Relaxed surfaces of La2NiGa3 (P6/mmm)

Miller indices refer to the conventional cell with roughly a = 8.6 Å, c = 4.3 Å. A slab's termination, or an adsorbate's site, needn't be the most stable one. Unless it was free, the lattice is the bulk crystal's, which may come from another functional.

A (20-21) slab (24 Ga, 16 La and 8 Ni atoms), relaxed in r2SCAN with the first 24 atoms held:
48
Lattice="8.5586 0 0 4.2793 11.4012 0 0 0 25.1211" pbc="T T F"
Ga 4.279 1.765 10.636
Ni 8.559 1.725 10.683
Ga 6.365 7.405 10.707
Ga 10.752 7.405 10.707
La 2.14 4.173 11.153
La 6.419 4.173 11.153
La 4.279 9.874 11.153
La 8.559 9.874 11.153
Ga 2.086 0.942 11.598
Ga 6.473 0.942 11.598
Ni 4.279 6.622 11.622
Ga 8.559 6.582 11.669
Ni 8.559 5.016 13.499
Ga 4.279 5.056 13.452
Ga 6.365 10.696 13.523
Ga 10.752 10.696 13.523
La 4.279 1.764 13.969
La 8.559 1.764 13.969
La 6.419 7.465 13.969
La 10.698 7.465 13.969
Ga 2.086 4.233 14.414
Ga 6.473 4.233 14.414
Ni 4.279 9.913 14.438
Ga 8.559 9.873 14.485
Ga 8.559 9.999 7.902
Ga 2.241 4.19 8.048
Ga 6.328 4.203 8.046
La 8.561 6.63 8.286
La 2.118 0.9 8.41
La 6.428 0.911 8.407
La 4.28 6.631 8.534
Ni 4.282 10.102 8.604
Ga 6.42 9.058 8.686
Ga 10.699 9.065 8.687
Ni 4.288 3.317 8.819
Ga 8.561 3.34 8.801
Ga 4.277 8.298 16.32
Ni 8.55 8.321 16.302
Ga 2.139 2.573 16.434
Ga 6.418 2.58 16.435
Ni 8.556 1.536 16.517
La 8.558 5.007 16.587
La 6.41 10.727 16.714
La 10.72 10.738 16.711
La 4.277 5.008 16.836
Ga 6.51 7.435 17.075
Ga 10.597 7.448 17.073
Ga 4.279 1.639 17.219

A (10-11) slab (48 Ga, 32 La and 16 Ni atoms), relaxed in r2SCAN with the first 36 atoms held:
96
Lattice="8.5586 0 0 0 17.1698 0 0 0 30.5991" pbc="T T F"
Ga 2.194 4.372 12.791
Ga 6.365 4.372 12.791
Ga 2.086 12.957 12.791
Ga 6.473 12.957 12.791
La 2.14 7.571 13.43
La 6.419 7.571 13.43
La 2.14 16.156 13.43
La 6.419 16.156 13.43
Ga 2.194 2.185 14.069
Ga 6.365 2.185 14.069
Ga 2.086 10.77 14.069
Ga 6.473 10.77 14.069
Ga 0 1.091 14.708
Ni 4.279 1.145 14.676
Ni 0 9.73 14.676
Ga 4.279 9.676 14.708
La 0 4.371 15.3
La 4.279 4.371 15.3
La 0 12.956 15.3
La 4.279 12.956 15.3
Ni 4.279 7.597 15.923
Ga 0 7.651 15.891
Ni 0 16.182 15.923
Ga 4.279 16.236 15.891
Ga 2.194 6.557 16.53
Ga 6.365 6.557 16.53
Ga 2.086 15.142 16.53
Ga 6.473 15.142 16.53
La 2.14 1.171 17.169
La 6.419 1.171 17.169
La 2.14 9.756 17.169
La 6.419 9.756 17.169
Ga 2.194 4.37 17.808
Ga 6.365 4.37 17.808
Ga 2.086 12.955 17.808
Ga 6.473 12.955 17.808
La 0 0.53 8.003
La 4.279 0.171 8.235
Ga 0 3.527 8.647
Ga 2.245 2.424 8.963
Ga 6.314 2.424 8.963
Ga 4.279 12.51 9.081
Ni 4.279 3.493 9.603
La 2.103 5.538 9.761
La 6.455 5.538 9.761
Ga 1.959 11.26 9.755
Ga 6.6 11.26 9.755
La 2.007 14.29 9.811
La 6.552 14.29 9.811
Ga 2.124 0.185 10.303
Ga 6.435 0.185 10.303
Ga 2.102 8.664 10.269
Ga 6.456 8.664 10.269
Ni 0 12.393 10.655
Ni 0 7.549 10.848
Ni 4.279 16.256 10.798
Ga 4.279 7.524 10.954
Ga 0 16.332 11.055
La 0 2.284 11.647
La 4.279 2.129 11.721
La 4.279 10.655 11.675
Ni 4.279 5.257 11.832
Ga 4.279 13.962 11.815
La 0 10.198 11.867
Ga 0 5.508 12.155
Ni 0 14.217 12.264
Ni 4.279 3.11 18.335
Ga 4.279 11.819 18.444
La 4.279 7.129 18.732
Ga 0 3.365 18.784
Ni 0 12.07 18.767
La 0 6.672 18.924
La 0 15.198 18.878
La 4.279 15.043 18.952
Ga 4.279 0.995 19.544
Ga 0 9.803 19.645
Ni 0 1.071 19.801
Ni 4.279 9.778 19.752
Ni 4.279 4.934 19.944
Ga 2.177 8.663 20.33
Ga 6.382 8.663 20.33
Ga 2.155 17.142 20.296
Ga 6.403 17.142 20.296
La 2.273 3.037 20.788
La 6.286 3.037 20.788
Ga 2.32 6.067 20.844
Ga 6.238 6.067 20.844
La 2.176 11.789 20.838
La 6.383 11.789 20.838
Ni 0 13.834 20.996
Ga 0 4.817 21.518
Ga 2.034 14.903 21.636
Ga 6.524 14.903 21.636
Ga 4.279 13.8 21.953
La 0 17.156 22.364
La 4.279 16.797 22.596

A (0001) slab (18 Ga, 12 La and 6 Ni atoms), relaxed in r2SCAN with the first 12 atoms held:
36
Lattice="8.5586 0 0 -4.2793 7.412 0 0 0 26.4689" pbc="T T F"
Ga 2.194 1.266 12.152
Ga 6.365 1.266 12.152
Ga 0 2.533 12.152
Ni 4.279 2.471 12.152
Ni 0 4.941 12.152
Ga 4.279 4.879 12.152
Ga -2.086 6.146 12.152
Ga 2.086 6.146 12.152
La 0 0 14.317
La 4.279 0 14.317
La -2.14 3.706 14.317
La 2.14 3.706 14.317
Ga 2.267 1.309 7.971
Ga 6.292 1.309 7.971
Ga 0 2.618 7.971
Ga 4.279 4.794 7.971
Ga -2.012 6.103 7.971
Ga 2.012 6.103 7.971
Ni 4.279 2.471 8.217
Ni 0 4.941 8.217
La 0 0 9.875
La 4.279 0 10.037
La -2.14 3.706 10.037
La 2.14 3.706 10.037
Ga 2.167 1.251 16.518
Ga 6.391 1.251 16.518
Ga 0 2.503 16.518
Ga 4.279 4.909 16.518
Ga -2.112 6.161 16.518
Ga 2.112 6.161 16.518
Ni 4.279 2.471 16.704
Ni 0 4.941 16.704
La 4.279 0 18.369
La -2.14 3.706 18.369
La 2.14 3.706 18.369
La 0 0 18.49

A (11-21) slab (24 Ga, 16 La and 8 Ni atoms), relaxed in r2SCAN with the first 24 atoms held:
48
Lattice="9.5923 0 0 -1.8622 9.4098 0 0 0 26.3332" pbc="T T F"
La 0.047 0.057 10.903
Ga 2.934 1.576 10.941
Ga 0.977 3.184 10.941
La 3.912 4.762 10.903
Ga 6.847 6.34 10.864
Ga 4.89 7.948 10.864
La 5.821 1.248 12.425
Ni 8.708 2.816 12.425
Ga 6.847 4.345 12.425
La 0.094 5.953 12.425
Ga 2.933 7.56 12.425
Ni 1.072 9.089 12.425
Ga 8.708 0.919 13.908
La 2.003 2.438 13.947
La 5.868 7.143 13.947
Ga -0.789 8.721 13.908
Ga 4.89 3.957 13.985
Ga 2.933 5.565 13.985
Ga 6.751 0.531 15.469
Ni 4.89 2.06 15.469
La 7.777 3.629 15.469
Ni 1.072 5.197 15.469
Ga -0.789 6.726 15.469
La 2.05 8.334 15.469
La 1.959 2.384 7.906
Ga 4.891 4.017 7.937
Ga 2.991 5.578 7.937
Ga 8.629 0.795 8
La 5.827 7.093 7.974
Ga -0.895 8.619 8
Ga 4.889 1.867 9.239
Ga 0.882 5.159 9.239
Ni 6.771 0.42 9.382
La 7.685 3.518 9.422
Ni -0.903 6.724 9.382
La 1.959 8.222 9.422
Ga 2.927 1.619 16.942
Ga 1.02 3.186 16.942
La 3.929 4.783 16.881
La 0.048 0.058 17.036
Ga 6.779 6.35 17.018
Ga 4.913 7.882 17.018
Ni 6.87 4.18 17.949
Ni 2.767 7.55 17.949
La 5.703 1.155 18.246
La 0.026 5.819 18.246
Ga 8.506 2.592 18.37
Ga 0.892 8.847 18.37
